Relaxed structures: Fd-3m NdPt2(110) on R-3c InF3(01-12)

2 cells of NdPt2(110) on 3 of InF3(01-12), with [1-10] along [01-1-1]; the film is strained by +5.0% and −1.5% in the plane and −1.0% along its normal. The learned potential PET-MAD placed the film on the substrate, for up to three pairs of terminations. DFT then relaxed up to 6 Å on each side of the interface, with the rest of the substrate held and the rest of the film rigid, and the same atoms of each slab alone.

The interface (90 F, 30 In, 20 Nd and 40 Pt atoms), relaxed in r2SCAN+rVV10:
180
Lattice="0 5.7461 0 -15.2481 0 0 0 0 46.08" pbc="T T F"
F -13.598 5.462 6.578
F -8.516 5.462 6.578
F -3.433 5.462 6.578
F -11.699 3.515 7.749
F -6.616 3.515 7.749
F -1.533 3.515 7.749
F -10.982 0.676 7.838
F -5.899 0.676 7.838
F -0.817 0.676 7.838
In -12.705 5.303 8.302
In -7.622 5.303 8.302
In -2.54 5.303 8.302
In -10.197 2.406 8.549
In -5.114 2.406 8.549
In -0.031 2.406 8.549
F -13.542 1.412 8.957
F -8.46 1.412 8.957
F -3.377 1.412 8.957
F -14.325 4.131 9.028
F -9.242 4.131 9.028
F -4.16 4.131 9.028
F -11.999 5.039 10.269
F -6.916 5.039 10.269
F -1.833 5.039 10.269
F -11.055 2.148 10.393
F -5.972 2.148 10.393
F -0.889 2.148 10.393
F -14.376 0.093 11.627
F -9.293 0.093 11.627
F -4.21 0.093 11.627
F -13.595 2.967 11.632
F -8.513 2.967 11.632
F -3.43 2.967 11.632
In -10.165 1.875 12.232
In -5.083 1.875 12.232
In 0 1.875 12.232
In -12.707 4.748 12.232
In -7.624 4.748 12.232
In -2.541 4.748 12.232
F -11.839 0.795 12.832
F -6.756 0.795 12.832
F -1.673 0.795 12.832
F -11.033 3.668 12.832
F -5.951 3.668 12.832
F -0.868 3.668 12.832
F -14.443 1.563 14.125
F -9.36 1.563 14.125
F -4.277 1.563 14.125
F -13.512 4.436 14.125
F -8.43 4.436 14.125
F -3.347 4.436 14.125
F -11.839 2.33 15.417
F -6.756 2.33 15.417
F -1.673 2.33 15.417
F -11.033 5.204 15.417
F -5.951 5.204 15.417
F -0.868 5.204 15.417
In -10.165 1.25 16.017
In -5.083 1.25 16.017
In 0 1.25 16.017
In -12.707 4.123 16.017
In -7.624 4.123 16.017
In -2.541 4.123 16.017
F -13.575 0.17 16.617
F -8.492 0.17 16.617
F -3.409 0.17 16.617
F -14.38 3.043 16.617
F -9.297 3.043 16.617
F -4.215 3.043 16.617
F -10.971 0.938 17.909
F -5.888 0.938 17.909
F -0.805 0.938 17.909
F -11.901 3.811 17.909
F -6.819 3.811 17.909
F -1.736 3.811 17.909
F -13.575 1.705 19.202
F -8.492 1.705 19.202
F -3.409 1.705 19.202
F -14.38 4.579 19.202
F -9.297 4.579 19.202
F -4.215 4.579 19.202
In -5.047 0.638 19.698
In -15.24 0.622 19.823
In -10.2 0.62 19.828
In -12.718 3.498 19.775
In -7.672 3.481 19.809
In -2.503 3.486 19.789
F -5.943 2.442 20.211
F -1.727 5.329 20.257
F -11.041 2.437 20.414
F -0.795 2.457 20.351
F -11.904 5.313 20.373
F -6.669 5.277 20.464
F -9.444 0.421 21.741
F -4.721 0.475 21.741
F -13.508 3.145 21.677
F -3.092 3.231 21.74
F -14.743 0.254 21.825
F -7.913 3.715 21.909
F -2.19 0.758 22.533
F -5.423 3.007 22.659
In -6.257 4.859 22.709
F -10.927 4.068 22.834
In -3.785 1.845 23.204
F -7.141 0.852 23.288
F -11.729 1.097 23.515
In -12.531 3.001 23.479
In -0.533 0.033 23.688
In -9.79 5.632 23.836
F -4.455 5.323 23.946
F -13.334 4.745 24.24
F -14.09 1.841 24.318
F -2.298 2.618 24.465
F -6.722 4.246 24.695
F -4.948 1.847 24.936
F -9.389 3.271 24.971
In -7.568 2.139 25.258
F -11.972 2.791 25.593
Nd -12.726 0.529 25.86
Nd -5.118 5.528 26.168
Pt -0.713 5.501 26.229
Pt -9.558 0.284 26.41
Nd -1.838 2.623 26.691
F -3.69 3.908 26.73
F -3.451 1.058 27.006
Nd -10.254 3.191 27.228
Pt -7.216 1.253 27.731
Pt -14.435 4.028 27.836
Pt -7.168 4.002 27.808
Pt -14.57 1.265 27.919
Pt -1.245 5.421 28.958
Pt -9.053 5.503 28.98
Pt -5.241 2.534 29.12
Pt -12.615 2.593 29.067
Nd -5.903 5.449 30.053
Nd -13.44 5.461 30.128
Nd -0.399 2.647 30.25
Nd -7.98 2.568 30.285
Pt -10.766 1.147 30.437
Pt -3.124 1.168 30.37
Pt -10.737 4.007 30.418
Pt -3.156 4.021 30.355
Pt -8.773 5.438 31.624
Pt -1.216 5.46 31.625
Pt -12.664 2.606 31.737
Pt -5.003 2.592 31.746
Pt -14.589 1.153 32.993
Pt -6.965 1.153 32.993
Nd -9.852 2.591 32.996
Nd -2.228 2.591 32.996
Pt -14.583 4.028 32.996
Pt -6.959 4.028 32.996
Nd -11.695 5.461 32.996
Nd -4.071 5.461 32.996
Pt -8.909 5.461 34.316
Pt -1.285 5.461 34.316
Pt -12.697 2.585 34.43
Pt -5.073 2.585 34.43
Nd -7.912 2.592 35.701
Nd -0.287 2.592 35.701
Nd -13.573 5.465 35.689
Nd -5.949 5.465 35.689
Pt -10.781 1.158 35.771
Pt -3.157 1.158 35.771
Pt -10.776 4.016 35.767
Pt -3.152 4.016 35.767
Pt -8.84 5.459 36.983
Pt -1.216 5.459 36.983
Pt -12.338 2.592 37.49
Pt -4.714 2.592 37.49
Pt -14.539 1.185 38.201
Pt -6.915 1.185 38.201
Pt -14.534 4.001 38.204
Pt -6.91 4.001 38.204
Nd -11.909 5.472 38.724
Nd -4.285 5.472 38.724
Nd -9.591 2.603 38.825
Nd -1.967 2.603 38.825
Pt -9.173 5.476 39.557
Pt -1.549 5.476 39.557

The strained slab of Fd-3m NdPt2(110) alone (20 Nd and 40 Pt atoms), relaxed in r2SCAN+rVV10:
60
Lattice="0 5.7461 0 -15.2481 0 0 0 0 26.88" pbc="T T F"
Pt -9.013 0.339 6.938
Pt -1.388 0.339 6.938
Nd -9.45 3.212 7.822
Nd -1.825 3.212 7.82
Nd -11.61 0.339 8.044
Nd -3.986 0.339 8.045
Pt -14.384 1.8 8.351
Pt -6.76 1.801 8.351
Pt -14.381 4.621 8.351
Pt -6.757 4.621 8.351
Pt -12.221 3.209 9.102
Pt -4.596 3.21 9.101
Pt -8.699 0.336 9.497
Pt -1.075 0.336 9.497
Nd -13.482 0.337 10.821
Nd -5.858 0.338 10.821
Pt -10.615 1.778 10.756
Pt -2.99 1.779 10.756
Nd -7.762 3.211 10.787
Nd -0.139 3.211 10.786
Pt -10.614 4.639 10.755
Pt -2.991 4.64 10.756
Pt -8.734 0.335 12.13
Pt -1.11 0.335 12.129
Pt -12.557 3.21 12.062
Pt -4.933 3.209 12.062
Nd -11.549 0.337 13.459
Nd -3.924 0.337 13.459
Pt -14.442 1.774 13.456
Pt -6.818 1.774 13.456
Nd -9.705 3.212 13.458
Nd -2.081 3.212 13.458
Pt -14.437 4.649 13.458
Pt -6.813 4.649 13.458
Pt -8.762 0.336 14.778
Pt -1.138 0.336 14.778
Pt -12.55 3.206 14.892
Pt -4.926 3.206 14.892
Nd -13.427 0.34 16.151
Nd -5.803 0.34 16.151
Pt -10.634 1.78 16.233
Pt -3.01 1.78 16.233
Nd -7.765 3.213 16.163
Nd -0.141 3.213 16.163
Pt -10.63 4.638 16.23
Pt -3.006 4.638 16.23
Pt -8.694 0.334 17.445
Pt -1.07 0.334 17.445
Pt -12.192 3.214 17.952
Pt -4.568 3.214 17.952
Pt -14.393 1.807 18.663
Pt -6.769 1.807 18.663
Pt -14.388 4.622 18.666
Pt -6.764 4.622 18.666
Nd -11.762 0.347 19.186
Nd -4.138 0.347 19.186
Nd -9.444 3.224 19.288
Nd -1.82 3.224 19.288
Pt -9.027 0.351 20.019
Pt -1.403 0.351 20.019

The interface (90 F, 30 In, 20 Nd and 40 Pt atoms), relaxed in r2SCAN+rVV10:
180
Lattice="0 5.7461 0 -15.2481 0 0 0 0 46.08" pbc="T T F"
F -13.598 5.462 6.659
F -8.516 5.462 6.659
F -3.433 5.462 6.659
F -11.699 3.515 7.83
F -6.616 3.515 7.83
F -1.533 3.515 7.83
F -10.982 0.676 7.919
F -5.899 0.676 7.919
F -0.817 0.676 7.919
In -12.705 5.303 8.383
In -7.622 5.303 8.383
In -2.54 5.303 8.383
In -10.197 2.406 8.63
In -5.114 2.406 8.63
In -0.031 2.406 8.63
F -13.542 1.412 9.038
F -8.46 1.412 9.038
F -3.377 1.412 9.038
F -14.325 4.131 9.109
F -9.242 4.131 9.109
F -4.16 4.131 9.109
F -11.999 5.039 10.35
F -6.916 5.039 10.35
F -1.833 5.039 10.35
F -11.055 2.148 10.474
F -5.972 2.148 10.474
F -0.889 2.148 10.474
F -14.376 0.093 11.708
F -9.293 0.093 11.708
F -4.21 0.093 11.708
F -13.595 2.967 11.713
F -8.513 2.967 11.713
F -3.43 2.967 11.713
In -10.165 1.875 12.313
In -5.083 1.875 12.313
In 0 1.875 12.313
In -12.707 4.748 12.313
In -7.624 4.748 12.313
In -2.541 4.748 12.313
F -11.839 0.795 12.913
F -6.756 0.795 12.913
F -1.673 0.795 12.913
F -11.033 3.668 12.913
F -5.951 3.668 12.913
F -0.868 3.668 12.913
F -14.443 1.563 14.206
F -9.36 1.563 14.206
F -4.277 1.563 14.206
F -13.512 4.436 14.206
F -8.43 4.436 14.206
F -3.347 4.436 14.206
F -11.839 2.33 15.498
F -6.756 2.33 15.498
F -1.673 2.33 15.498
F -11.033 5.204 15.498
F -5.951 5.204 15.498
F -0.868 5.204 15.498
In -10.165 1.25 16.098
In -5.083 1.25 16.098
In 0 1.25 16.098
In -12.707 4.123 16.098
In -7.624 4.123 16.098
In -2.541 4.123 16.098
F -13.575 0.17 16.698
F -8.492 0.17 16.698
F -3.409 0.17 16.698
F -14.38 3.043 16.698
F -9.297 3.043 16.698
F -4.215 3.043 16.698
F -10.971 0.938 17.99
F -5.888 0.938 17.99
F -0.805 0.938 17.99
F -11.901 3.811 17.99
F -6.819 3.811 17.99
F -1.736 3.811 17.99
F -13.575 1.705 19.283
F -8.492 1.705 19.283
F -3.409 1.705 19.283
F -14.38 4.579 19.283
F -9.297 4.579 19.283
F -4.215 4.579 19.283
In -10.137 0.638 19.857
In -5.066 0.616 19.885
In -0.022 0.615 19.869
In -12.708 3.49 19.868
In -7.617 3.515 19.872
In -2.553 3.492 19.874
F -5.951 2.427 20.396
F -11.059 2.383 20.504
F -0.908 2.401 20.533
F -11.775 5.272 20.532
F -6.73 5.284 20.549
F -1.681 5.275 20.458
F -9.16 0.322 21.709
F -8.402 2.971 21.71
F -13.57 3.34 21.73
F -3.457 3.339 21.735
F -14.638 0.507 21.831
F -4.283 0.65 21.794
In -8.039 1.471 23.131
F -6.071 2.05 23.113
F -12.381 1.16 23.173
In -11.201 5.081 23.226
In -14.289 2.017 23.261
In -3.946 2.11 23.321
F -2.5 0.578 23.681
F -9.919 1.22 24.024
F -2.316 3.2 24.234
F -7.265 5.637 24.209
F -8.443 3.192 24.349
F -4.823 3.836 24.431
F -4.281 1.342 25.281
F -12.829 4.11 25.427
Nd -3.016 4.984 25.46
In -14.986 3.41 25.578
Nd -10.476 2.866 25.658
In -6.92 4.112 25.775
F -10.606 5.169 25.798
F -12.35 1.605 25.932
F -5.047 5.207 26.634
F -3.525 3.268 27.189
Pt -0.659 5.149 27.304
Nd -12.556 5.559 27.256
Nd -5.121 1.578 27.477
Pt -8.226 2.306 27.517
Pt -0.512 1.947 27.618
F -11.296 3.644 27.72
Pt -8.263 5.423 27.654
Pt -2.597 0.676 28.863
Pt -10.25 0.973 28.916
Pt -14.319 3.697 29.006
Pt -6.628 3.822 29.015
Nd -2.283 3.606 29.232
Nd -9.801 3.817 29.587
Nd -15.13 0.771 30.214
Nd -7.523 0.943 30.25
Pt -12.348 2.291 30.328
Pt -4.702 2.308 30.315
Pt -12.334 5.255 30.289
Pt -4.684 5.251 30.305
Pt -10.375 0.897 31.599
Pt -2.736 0.926 31.588
Pt -14.145 3.792 31.63
Pt -6.52 3.792 31.631
Nd -13.144 0.913 32.908
Nd -5.52 0.913 32.908
Pt -8.412 2.35 32.908
Pt -0.788 2.35 32.908
Nd -11.3 3.784 32.908
Nd -3.676 3.784 32.908
Pt -8.407 5.222 32.905
Pt -0.783 5.222 32.905
Pt -10.314 0.907 34.263
Pt -2.69 0.907 34.263
Pt -14.128 3.785 34.26
Pt -6.504 3.785 34.26
Pt -12.223 2.348 35.625
Pt -4.599 2.348 35.625
Pt -12.22 5.22 35.625
Pt -4.596 5.22 35.625
Nd -15.02 0.914 35.706
Nd -7.396 0.914 35.706
Nd -9.432 3.788 35.704
Nd -1.808 3.788 35.704
Pt -10.335 0.909 36.935
Pt -2.711 0.909 36.935
Pt -14.112 3.784 36.933
Pt -6.488 3.784 36.933
Pt -8.414 2.353 38.264
Pt -0.79 2.353 38.264
Pt -8.413 5.225 38.267
Pt -0.789 5.225 38.267
Nd -13.411 0.924 39.045
Nd -5.787 0.924 39.045
Nd -11.052 3.797 39.039
Nd -3.428 3.797 39.039
Pt -10.556 0.923 39.528
Pt -2.932 0.923 39.528
Pt -13.905 3.796 39.525
Pt -6.28 3.796 39.525

The strained slab of Fd-3m NdPt2(110) alone (20 Nd and 40 Pt atoms), relaxed in r2SCAN+rVV10:
60
Lattice="0 5.7461 0 -15.2481 0 0 0 0 25.6" pbc="T T F"
Nd -13.263 0.819 6.942
Nd -5.639 0.819 6.942
Nd -11.053 3.692 6.943
Nd -3.429 3.692 6.943
Pt -8.347 2.255 7.284
Pt -0.723 2.255 7.284
Pt -8.345 5.128 7.284
Pt -0.721 5.128 7.284
Pt -10.483 0.817 7.977
Pt -2.859 0.817 7.977
Pt -13.834 3.691 7.977
Pt -6.21 3.691 7.977
Pt -12.16 2.252 9.552
Pt -4.536 2.252 9.552
Pt -12.157 5.125 9.553
Pt -4.533 5.125 9.553
Nd -15.052 0.817 9.686
Nd -7.428 0.817 9.686
Nd -9.265 3.69 9.686
Nd -1.641 3.69 9.686
Pt -10.259 0.817 10.883
Pt -2.635 0.817 10.883
Pt -14.058 3.689 10.881
Pt -6.434 3.689 10.881
Nd -13.08 0.819 12.256
Nd -5.456 0.819 12.256
Pt -8.349 2.256 12.256
Pt -0.725 2.256 12.256
Nd -11.237 3.69 12.257
Nd -3.613 3.69 12.257
Pt -8.343 5.128 12.253
Pt -0.719 5.128 12.253
Pt -10.251 0.813 13.61
Pt -2.627 0.813 13.61
Pt -14.065 3.69 13.608
Pt -6.441 3.69 13.608
Pt -12.16 2.254 14.973
Pt -4.536 2.254 14.973
Pt -12.157 5.126 14.973
Pt -4.533 5.126 14.973
Nd -14.957 0.82 15.053
Nd -7.333 0.82 15.053
Nd -9.369 3.694 15.052
Nd -1.745 3.694 15.052
Pt -10.272 0.814 16.283
Pt -2.648 0.814 16.283
Pt -14.049 3.69 16.281
Pt -6.425 3.69 16.281
Pt -8.35 2.259 17.612
Pt -0.726 2.259 17.612
Pt -8.35 5.13 17.615
Pt -0.726 5.13 17.615
Nd -13.348 0.83 18.393
Nd -5.723 0.83 18.393
Nd -10.989 3.702 18.387
Nd -3.365 3.702 18.387
Pt -10.492 0.829 18.876
Pt -2.868 0.829 18.876
Pt -13.841 3.702 18.873
Pt -6.217 3.702 18.873

The interface (90 F, 30 In, 20 Nd and 40 Pt atoms), relaxed in r2SCAN+rVV10:
180
Lattice="0 5.7461 0 -15.2481 0 0 0 0 46.08" pbc="T T F"
F -13.598 5.462 7.041
F -8.516 5.462 7.041
F -3.433 5.462 7.041
F -11.699 3.515 8.213
F -6.616 3.515 8.213
F -1.533 3.515 8.213
F -10.982 0.676 8.302
F -5.899 0.676 8.302
F -0.817 0.676 8.302
In -12.705 5.303 8.765
In -7.622 5.303 8.765
In -2.54 5.303 8.765
In -10.197 2.406 9.013
In -5.114 2.406 9.013
In -0.031 2.406 9.013
F -13.542 1.412 9.42
F -8.46 1.412 9.42
F -3.377 1.412 9.42
F -14.325 4.131 9.492
F -9.242 4.131 9.492
F -4.16 4.131 9.492
F -11.999 5.039 10.732
F -6.916 5.039 10.732
F -1.833 5.039 10.732
F -11.055 2.148 10.857
F -5.972 2.148 10.857
F -0.889 2.148 10.857
F -14.376 0.093 12.091
F -9.293 0.093 12.091
F -4.21 0.093 12.091
F -13.595 2.967 12.095
F -8.513 2.967 12.095
F -3.43 2.967 12.095
In -10.165 1.875 12.696
In -5.083 1.875 12.696
In 0 1.875 12.696
In -12.707 4.748 12.696
In -7.624 4.748 12.696
In -2.541 4.748 12.696
F -11.839 0.795 13.296
F -6.756 0.795 13.296
F -1.673 0.795 13.296
F -11.033 3.668 13.296
F -5.951 3.668 13.296
F -0.868 3.668 13.296
F -14.443 1.563 14.588
F -9.36 1.563 14.588
F -4.277 1.563 14.588
F -13.512 4.436 14.588
F -8.43 4.436 14.588
F -3.347 4.436 14.588
F -11.839 2.33 15.88
F -6.756 2.33 15.88
F -1.673 2.33 15.88
F -11.033 5.204 15.88
F -5.951 5.204 15.88
F -0.868 5.204 15.88
In -10.165 1.25 16.48
In -5.083 1.25 16.48
In 0 1.25 16.48
In -12.707 4.123 16.48
In -7.624 4.123 16.48
In -2.541 4.123 16.48
F -13.575 0.17 17.08
F -8.492 0.17 17.08
F -3.409 0.17 17.08
F -14.38 3.043 17.08
F -9.297 3.043 17.08
F -4.215 3.043 17.08
F -10.971 0.938 18.372
F -5.888 0.938 18.372
F -0.805 0.938 18.372
F -11.901 3.811 18.372
F -6.819 3.811 18.372
F -1.736 3.811 18.372
F -13.575 1.705 19.665
F -8.492 1.705 19.665
F -3.409 1.705 19.665
F -14.38 4.579 19.665
F -9.297 4.579 19.665
F -4.215 4.579 19.665
In -12.706 3.491 20.232
In -7.641 3.498 20.178
In -2.513 3.507 20.208
In -15.22 0.622 20.342
In -10.168 0.613 20.307
In -5.044 0.613 20.321
F -11.031 2.417 20.841
F -0.842 2.449 20.806
F -6.7 5.221 20.812
F -11.869 5.292 20.821
F -1.711 5.336 20.751
F -6.102 2.304 21.03
F -8.445 3.234 22.036
F -13.479 3.149 22.124
F -3.329 3.216 22.064
F -9.39 0.23 22.207
F -4.384 0.33 22.304
F -14.518 0.524 22.34
F -0.652 4.088 23.022
F -1.786 1.074 23.055
F -6.779 0.585 23.268
F -11.688 1.021 23.322
F -5.424 3.54 23.345
F -10.93 3.912 23.368
In -7.172 2.541 23.467
In -2.183 2.904 23.736
In -12.539 2.774 23.9
F -9.051 1.945 24.236
In -5.059 5.429 24.249
In -10.082 5.691 24.221
In -0.206 0.03 24.263
F -7.942 4.24 24.514
F -2.889 4.752 24.455
F -13.54 4.467 24.614
F -13.503 1.555 25.29
F -3.562 2.458 25.393
F -0.994 3.364 25.445
F -6.691 2.215 25.595
F -11.323 2.746 25.843
Nd -9.034 3.118 26.241
Pt -1.248 1.078 26.514
Pt -9.815 0.128 26.831
Pt -5.348 4.883 26.79
Pt -13.263 4.285 26.876
Nd -2.453 4.414 26.913
Nd -4.887 1.784 27.214
Nd -12.372 1.23 27.437
Pt -15.169 2.694 28.232
Pt -15.099 5.523 28.251
Pt -7.546 5.527 28.266
Pt -7.455 2.583 28.464
Pt -1.939 1.208 29.238
Pt -9.615 1.178 29.282
Pt -5.492 4.135 29.305
Pt -13.22 4.074 29.424
Nd -8.79 4.107 30.462
Nd -1.053 4.061 30.532
Nd -14.235 1.222 30.638
Nd -6.515 1.123 30.692
Pt -11.417 2.615 30.719
Pt -3.797 2.586 30.67
Pt -3.708 5.491 30.715
Pt -11.454 5.566 30.741
Pt -9.483 1.207 32.008
Pt -1.859 1.207 32.008
Pt -13.294 4.076 32.01
Pt -5.67 4.076 32.01
Nd -12.311 1.209 33.366
Nd -4.687 1.209 33.366
Pt -15.204 2.646 33.366
Pt -7.579 2.646 33.366
Nd -10.468 4.08 33.367
Nd -2.844 4.08 33.367
Pt -15.198 5.518 33.364
Pt -7.574 5.518 33.364
Pt -9.499 1.205 34.76
Pt -1.875 1.205 34.76
Pt -13.275 4.08 34.756
Pt -5.651 4.08 34.756
Nd -14.253 1.21 35.995
Nd -6.629 1.21 35.995
Nd -8.528 4.082 35.991
Nd -0.904 4.082 35.991
Pt -11.393 2.642 36.14
Pt -3.769 2.642 36.14
Pt -11.386 5.514 36.141
Pt -3.761 5.514 36.141
Pt -9.771 1.21 37.795
Pt -2.147 1.21 37.795
Pt -13.02 4.081 37.783
Pt -5.396 4.081 37.783
Pt -15.206 2.648 38.436
Pt -7.582 2.648 38.436
Pt -15.203 5.522 38.437
Pt -7.579 5.522 38.437
Nd -12.513 1.216 38.898
Nd -4.889 1.216 38.898
Nd -10.283 4.092 38.892
Nd -2.659 4.092 38.892

The strained slab of Fd-3m NdPt2(110) alone (20 Nd and 40 Pt atoms), relaxed in r2SCAN+rVV10:
60
Lattice="0 5.7461 0 -15.2481 0 0 0 0 25.6" pbc="T T F"
Nd -12.81 1.222 6.926
Nd -5.188 1.223 6.92
Pt -13.249 4.094 6.876
Pt -5.626 4.094 6.875
Pt -9.966 1.222 7.033
Pt -2.344 1.222 7.033
Nd -10.55 4.094 7.973
Nd -2.927 4.095 7.973
Pt -7.632 2.657 8.203
Pt -0.009 2.657 8.203
Pt -7.625 5.522 8.203
Pt -0.001 5.522 8.203
Pt -13.292 4.083 9.491
Pt -5.668 4.083 9.491
Pt -9.46 1.21 9.555
Pt -1.837 1.21 9.555
Nd -14.094 1.214 10.623
Nd -6.469 1.214 10.621
Pt -11.331 2.665 10.843
Pt -3.707 2.665 10.843
Nd -8.49 4.087 10.8
Nd -0.866 4.087 10.799
Pt -11.335 5.503 10.845
Pt -3.711 5.503 10.846
Pt -9.439 1.21 12.158
Pt -1.815 1.21 12.158
Pt -13.25 4.079 12.16
Pt -5.626 4.079 12.16
Nd -12.267 1.211 13.516
Nd -4.643 1.211 13.516
Pt -15.16 2.648 13.516
Pt -7.536 2.648 13.516
Nd -10.424 4.082 13.516
Nd -2.8 4.082 13.516
Pt -15.154 5.52 13.513
Pt -7.53 5.52 13.513
Pt -9.456 1.207 14.91
Pt -1.832 1.207 14.91
Pt -13.231 4.082 14.906
Pt -5.607 4.082 14.906
Nd -14.21 1.212 16.144
Nd -6.586 1.212 16.144
Nd -8.485 4.085 16.141
Nd -0.861 4.085 16.141
Pt -11.349 2.644 16.29
Pt -3.725 2.644 16.29
Pt -11.342 5.516 16.291
Pt -3.718 5.516 16.291
Pt -9.728 1.212 17.944
Pt -2.104 1.212 17.944
Pt -12.977 4.083 17.933
Pt -5.353 4.083 17.933
Pt -15.162 2.65 18.586
Pt -7.538 2.65 18.586
Pt -15.159 5.524 18.586
Pt -7.535 5.524 18.586
Nd -12.469 1.218 19.048
Nd -4.845 1.218 19.048
Nd -10.239 4.095 19.041
Nd -2.615 4.095 19.041
